Relaxed point defects in Cu2Nb8O21 (C2/m)

Each is one defect in a periodic cell, named by the atoms that it adds and removes. Nearby atoms may have rearranged, and its site needn't be the most stable one. Unless it was free, the lattice is the bulk crystal's, which may come from another functional.

One interstitial Ni atom (Cu6Nb24NiO63, atomic moments summing to 1.9 μB), loosely relaxed in r2SCAN:
94
Lattice="-1.8122 0 10.0304 10.5738 0 -0.0021 5.2869 9.6492 -0.001" pbc="T T T"
Cu 10.607 1.619 0.001
Cu 5.398 4.821 0.033
Nb 7.898 0.013 0.644
Nb 2.613 3.214 0.632
Nb 7.866 6.443 0.634
O 5.992 0.029 1.101
O 2.7 1.169 1.072
O 7.961 2.07 1.075
O 4.601 3.203 1.088
O 11.3 3.223 1.086
O 7.99 4.398 1.075
O 2.814 5.26 1.056
O 5.986 6.419 1.104
O 9.855 6.46 1.06
O 13.117 7.588 1.073
O 7.905 8.49 1.071
O 15.146 9.646 1.065
Nb 2.689 0.003 2.737
O 7.946 0.029 2.744
Nb 8.002 3.237 2.743
Nb 13.307 6.403 2.711
O 2.666 3.249 2.752
O 7.946 6.456 2.757
O 1.135 1.211 3.149
O 4.229 1.234 3.141
O 6.4 2.048 3.128
O 9.554 2.039 3.123
Nb 4.719 3.243 3.14
O 9.538 4.43 3.139
O 11.684 5.261 3.056
Nb 9.995 6.443 3.119
O 4.246 7.646 3.075
O 6.4 8.471 3.144
O 9.56 8.485 3.08
Nb 10.008 0.022 3.162
Nb 5.938 0.071 3.248
O 6.419 4.423 3.151
O 4.271 5.252 3.169
O 11.715 7.636 3.225
Nb 11.26 3.234 3.338
Nb 5.975 6.452 3.352
O 7.966 3.191 4.878
O 2.686 6.38 4.889
O 7.974 9.619 4.872
O -0.888 -0.001 5.006
O 4.398 3.226 5.015
O 9.668 6.457 5.004
Ni 12.328 8.034 5.031
O 6.094 0.038 5.128
O 11.401 3.255 5.13
O 6.098 6.466 5.143
Nb 8.101 3.211 6.67
Nb 8.095 9.64 6.665
O 7.653 5.236 6.838
Nb 2.842 6.375 6.776
O 12.925 8.453 6.837
Nb -1.212 0.001 6.899
O 4.516 1.193 6.876
O 7.669 1.18 6.92
O 2.37 2.019 6.856
O 9.822 2.014 6.879
Nb 4.069 3.204 6.874
O 2.388 4.395 6.899
O 9.81 4.403 6.886
O 4.556 5.211 6.915
Nb 9.349 6.421 6.855
O 4.507 7.61 6.883
O 7.664 7.625 6.911
O 9.818 8.451 6.908
Nb 6.049 0.04 7.31
Nb 0.786 3.206 7.274
O 6.126 3.199 7.267
Nb 6.092 6.438 7.278
O 11.404 6.413 7.273
O 6.12 9.637 7.259
O 2.794 0.006 8.912
O 0.822 2.045 8.942
O 4.203 3.234 8.939
O 8.073 3.214 8.925
O 0.837 4.373 8.945
O 6.169 5.276 8.943
O 2.782 6.44 8.918
O 9.488 6.428 8.943
O 6.045 7.601 8.945
O 11.41 8.5 8.948
O -1.08 0.009 8.952
O 6.056 1.185 8.962
Nb 6.2 3.234 9.384
Nb 11.438 6.429 9.38
Nb 6.189 9.645 9.381
Cu 3.482 1.614 9.998
Cu 8.836 4.822 10.01
Cu 3.37 8.038 10.011
Cu 8.653 8.059 10.013

One interstitial Ni atom (Cu6Nb24NiO63, charge +1, atomic moments summing to 1 μB), loosely relaxed in r2SCAN:
94
Lattice="-1.8122 0 10.0304 10.5738 0 -0.0021 5.2869 9.6492 -0.001" pbc="T T T"
Cu 10.623 1.611 0.009
Cu 5.407 4.816 0.039
Nb 7.891 0.015 0.649
Nb 2.597 3.212 0.635
Nb 7.852 6.443 0.636
O 2.79 5.263 1.049
O 5.991 0.03 1.1
O 9.862 -0.001 1.073
O 2.677 1.169 1.072
O 7.976 2.07 1.076
O 4.588 3.206 1.083
O 11.292 3.237 1.091
O 7.988 4.404 1.079
O 5.981 6.426 1.099
O 9.866 6.466 1.07
O 13.124 7.593 1.073
O 7.92 8.489 1.069
Nb 2.686 0.004 2.733
O 7.942 0.036 2.744
Nb 7.996 3.239 2.738
Nb 13.303 6.406 2.701
O 2.66 3.251 2.752
O 7.942 6.461 2.755
O 4.223 1.236 3.135
O 9.551 2.041 3.135
O 6.392 2.054 3.109
Nb 4.712 3.247 3.141
O 11.682 5.267 3.063
Nb 9.991 6.446 3.11
O 4.241 7.651 3.086
O 6.394 8.475 3.138
O 9.559 8.484 3.085
Nb 10.005 0.029 3.158
O 1.126 1.21 3.157
O 6.416 4.426 3.154
O 9.533 4.439 3.151
O 4.268 5.255 3.15
O 11.712 7.638 3.229
Nb 5.934 0.08 3.253
Nb 11.26 3.239 3.347
Nb 5.971 6.456 3.358
O 7.955 3.181 4.875
O 2.693 6.378 4.892
O 7.974 9.617 4.867
O 4.399 3.231 5.014
O 9.667 6.47 5
Ni 12.343 8.037 5.031
O 4.377 9.628 5.007
O 6.102 0.04 5.122
O 11.411 3.264 5.135
O 6.098 6.466 5.147
Nb 8.101 3.205 6.664
Nb 8.102 9.638 6.656
O 7.662 5.236 6.843
Nb 2.847 6.371 6.769
O 12.93 8.451 6.84
O 4.522 1.19 6.87
O 7.675 1.175 6.93
O 2.373 2.017 6.858
O 9.829 2.004 6.863
Nb 4.075 3.199 6.88
O 2.395 4.391 6.915
O 9.812 4.402 6.876
O 4.561 5.209 6.914
Nb 9.354 6.416 6.855
O 4.513 7.611 6.891
O 7.673 7.621 6.908
O 9.826 8.444 6.904
Nb 4.083 9.647 6.905
Nb 6.053 0.038 7.32
Nb 0.792 3.206 7.279
O 6.131 3.195 7.267
Nb 6.097 6.436 7.283
O 11.408 6.406 7.269
O 6.125 9.633 7.258
O 2.8 0.006 8.913
O 0.816 2.04 8.938
O 4.21 3.233 8.94
O 8.081 3.198 8.922
O 0.818 4.373 8.943
O 6.174 5.274 8.944
O 2.784 6.437 8.919
O 9.488 6.43 8.94
O 6.061 7.602 8.947
O 11.424 8.495 8.949
O 4.202 9.642 8.944
O 6.044 1.182 8.968
Nb 6.212 3.233 9.383
Nb 11.447 6.427 9.373
Nb 6.204 9.645 9.379
Cu 3.452 1.62 9.993
Cu 8.794 4.826 10.003
Cu 3.38 8.039 10.015
Cu 8.661 8.056 10.005

One interstitial Ni atom (Cu6Nb24NiO63, charge +3, atomic moments summing to 1 μB), loosely relaxed in r2SCAN:
94
Lattice="-1.8122 0 10.0304 10.5738 0 -0.0021 5.2869 9.6492 -0.001" pbc="T T T"
Cu 10.505 1.628 0.025
Cu 5.255 1.658 0.017
Cu 5.244 4.815 0.014
Cu 10.58 4.777 0.013
Cu 5.434 8.032 0.008
Nb 7.814 6.389 0.648
Nb 2.557 3.209 0.671
Nb 13.188 9.646 0.676
O 9.842 0.017 1.088
O 2.553 1.134 1.082
O 7.92 2.044 1.1
O 4.552 3.198 1.104
O 11.246 3.213 1.128
O 7.937 4.367 1.087
O 13.243 5.257 1.101
O 9.836 6.287 1.122
O 5.954 6.426 1.103
O 13.19 7.597 1.086
O 8.227 8.469 1.062
O 5.966 0.129 1.151
Ni 10.203 8.185 1.185
Nb 2.667 0.034 2.767
O 2.638 3.191 2.775
Nb 7.963 3.197 2.768
O 7.934 6.422 2.761
Nb 13.266 6.421 2.761
O 13.217 9.635 2.786
O 6.402 8.442 3.026
O 4.244 1.182 3.137
O 9.522 2 3.149
O 4.238 7.627 3.124
O 11.654 7.606 3.107
O 9.558 8.438 3.137
O 1.096 1.172 3.215
O 6.388 2.023 3.21
Nb 4.696 3.22 3.182
O 6.385 4.401 3.157
O 9.509 4.387 3.192
O 4.235 5.228 3.174
O 11.674 5.219 3.169
Nb 9.979 6.35 3.212
Nb 15.276 9.637 3.164
Nb 5.984 0.024 3.439
Nb 11.236 3.198 3.395
Nb 5.952 6.422 3.376
O 7.938 3.191 4.9
O 13.21 6.452 4.891
O 7.95 9.601 4.856
O 4.351 3.198 5.029
O 9.656 6.461 5.048
O 4.358 9.611 5.022
O 11.36 3.217 5.177
O 6.086 6.47 5.157
O 11.361 9.606 5.213
Nb 2.764 0.015 6.643
Nb 8.063 3.198 6.683
Nb 2.775 6.424 6.68
O 4.487 1.175 6.889
O 7.63 1.181 6.919
O 2.336 2.023 6.852
O 9.785 1.993 6.928
Nb 4.03 3.206 6.89
O 2.345 4.405 6.936
O 9.779 4.39 6.895
O 4.499 5.22 6.887
O 7.624 5.227 6.886
Nb 9.314 6.369 6.875
O 4.49 7.62 6.924
O 7.631 7.614 6.908
O 12.914 8.452 6.935
Nb 14.602 9.634 6.868
O 9.753 8.433 7.009
Nb 6.061 0.013 7.323
Nb 0.764 3.204 7.306
O 6.082 3.194 7.292
Nb 6.036 6.423 7.29
O 11.37 6.421 7.301
O 6.084 9.637 7.279
O 2.757 0.15 8.918
O 8.041 3.21 8.949
O 6.051 1.16 8.985
O 0.813 2.043 8.976
O 4.157 3.217 8.964
O 11.328 4.37 8.982
O 6.069 5.254 8.964
O 9.461 6.339 8.979
O 2.772 6.429 8.958
O 6.101 7.587 8.97
Cu 8.946 8.16 9.01
O 11.335 8.48 8.997
O 4.157 9.642 8.975
Nb 6.151 3.208 9.398
Nb 11.494 6.409 9.407
Nb 6.102 9.647 9.372
